Relaxed surfaces of TiZn4Ni3 (R-3m)

Miller indices refer to the conventional cell with roughly a = 8.2 Å, c = 5.0 Å. A slab's termination, or an adsorbate's site, needn't be the most stable one. Unless it was free, the lattice is the bulk crystal's, which may come from another functional.

A (10-11) slab (9 Ni, 3 Ti and 12 Zn atoms), relaxed in PBEsol with the first 8 atoms held:
24
Lattice="5.0078 0 0 -1.6136 4.7407 0 0 0 25.1268" pbc="T T F"
Zn 0.723 1.01 11.521
Zn 3.227 1.01 11.521
Zn -0.083 3.381 11.521
Ni 2.42 3.381 11.521
Zn 1.53 2.137 13.606
Ni 4.034 2.137 13.606
Ni 0.723 4.508 13.606
Ti 3.227 4.508 13.606
Zn 2.55 3.562 7.014
Zn 3.264 1.107 7.42
Zn -0.004 3.447 7.42
Ni 0.75 1.048 7.543
Ti 1.614 2.254 9.33
Zn 3.255 4.546 9.446
Ni 4.123 2.207 9.516
Ni 0.761 4.615 9.516
Zn 3.154 0.914 15.595
Zn -0.152 3.28 15.595
Ni 0.667 0.932 15.767
Zn 2.35 3.282 15.844
Ni 3.985 2.056 17.555
Ni 0.663 4.435 17.555
Ti 1.443 2.015 17.969
Zn 3.182 4.444 17.957

A (11-20) slab (9 Ni, 3 Ti and 12 Zn atoms), relaxed in PBEsol with the first 8 atoms held:
24
Lattice="5.0078 0 0 -1.7805 4.8559 0 0 0 24.8795" pbc="T T F"
Ni 0.807 1.214 11.422
Zn 3.311 1.214 11.422
Zn -0.083 3.642 11.422
Ni 2.42 3.642 11.422
Zn 0 0 13.458
Zn 2.504 0 13.458
Ni -0.89 2.428 13.458
Ti 1.614 2.428 13.458
Zn 3.282 1.156 7.267
Zn -0.055 3.7 7.267
Ni 0.768 1.203 7.491
Ni 2.459 3.652 7.491
Ti 0 0 9.325
Zn -0.89 2.428 9.327
Ni 2.504 0 9.438
Zn 1.614 2.428 9.434
Ni 0.798 1.11 15.517
Zn 3.314 1.32 15.486
Zn -0.087 3.536 15.486
Ni 2.43 3.746 15.517
Ni 2.504 0 17.317
Zn 1.614 2.428 17.508
Ti 0 0 17.561
Zn -0.89 2.428 17.749

A (01-12) slab (15 Ni, 5 Ti and 20 Zn atoms), relaxed in PBEsol with the first 12 atoms held:
40
Lattice="5.0078 0 0 0 8.1436 0 0 0 26.8397" pbc="T T F"
Zn 1.53 2.036 12.206
Ni 4.034 2.036 12.206
Zn 1.53 6.108 12.206
Ni 4.034 6.108 12.206
Zn 2.337 0 13.42
Zn 4.841 0 13.42
Ni 2.337 4.072 13.42
Ti 4.841 4.072 13.42
Ni 0.64 2.036 14.634
Zn 3.144 2.036 14.634
Ni 0.64 6.108 14.634
Zn 3.144 6.108 14.634
Zn 3.325 2.089 7.594
Ni 0.774 2.127 7.832
Zn 4.248 7.935 8.155
Ti 1.827 4.17 8.402
Zn 1.715 0 8.523
Ni 4.319 4.033 8.798
Ni 2.931 6.103 9.411
Zn 0.359 6.198 9.684
Zn 4.706 1.876 9.909
Ni 2.201 2.101 9.886
Ti 3.127 8.01 10.844
Zn 0.66 4.025 10.897
Zn 3.151 4.124 11.013
Ni 0.655 0.031 11.134
Ni 4.019 0.031 15.706
Zn 1.523 4.124 15.827
Zn 4.014 4.025 15.943
Ti 1.547 8.01 15.996
Zn 4.976 1.876 16.931
Ni 2.473 2.101 16.954
Zn 4.315 6.198 17.155
Ni 1.743 6.103 17.428
Ni 0.356 4.033 18.042
Zn 2.959 0 18.317
Ti 2.847 4.17 18.438
Zn 0.426 7.935 18.685
Ni 3.9 2.127 19.007
Zn 1.349 2.089 19.246

A (31-42) slab (21 Ni, 7 Ti and 28 Zn atoms), relaxed in PBEsol with the first 20 atoms held:
56
Lattice="5.0078 0 0 1.4467 12.6743 0 0 0 25.6202" pbc="T T F"
Ni 0.64 5.203 11.25
Zn 3.144 5.203 11.25
Zn 1.363 11.541 11.25
Ni 3.867 11.541 11.25
Ni 2.337 2.965 12.03
Ti 4.841 2.965 12.03
Zn 3.06 9.302 12.03
Zn 5.564 9.302 12.03
Zn 1.53 0.727 12.81
Ni 4.034 0.727 12.81
Ni 2.254 7.064 12.81
Zn 4.757 7.064 12.81
Zn 1.447 4.825 13.59
Zn 3.951 4.825 13.59
Ni 2.17 11.163 13.59
Ti 4.674 11.163 13.59
Ni 0.64 2.587 14.37
Zn 3.144 2.587 14.37
Zn 1.363 8.924 14.37
Ni 3.867 8.924 14.37
Zn 4.375 9.924 7.25
Zn 1.81 9.963 7.437
Zn 4.881 1.498 8.238
Zn 3.232 7.86 8.194
Ni 5.733 7.841 8.269
Ni 2.406 1.586 8.487
Zn 2.285 5.52 8.576
Ti 3.183 11.996 8.653
Ni 5.671 11.803 8.849
Zn 4.759 5.628 8.968
Zn 1.346 3.462 9.62
Ni 3.845 3.401 9.728
Zn 4.752 9.697 9.733
Ni 2.268 9.767 9.817
Ti 1.491 7.425 10.384
Zn 3.46 1.014 10.518
Zn 0.981 1.088 10.481
Ni 3.978 7.468 10.566
Zn 4.895 0.311 15.023
Ni 5.5 6.649 15.048
Ti 2.989 6.802 15.209
Zn 2.389 0.31 15.342
Zn 2.823 10.583 15.814
Ni 2.374 4.376 15.875
Ni 5.389 10.85 15.937
Zn 4.859 4.357 16.042
Ni 4.121 2.07 16.516
Zn 5.06 8.517 16.762
Ti 1.561 2.331 16.885
Ni 3.835 6.282 17.166
Zn 1.379 6.166 17.288
Ni 2.155 12.617 17.257
Zn 3.225 0.177 17.745
Zn 2.689 8.406 17.669
Ni 3.817 10.589 17.911
Ti 1.258 10.67 18.207
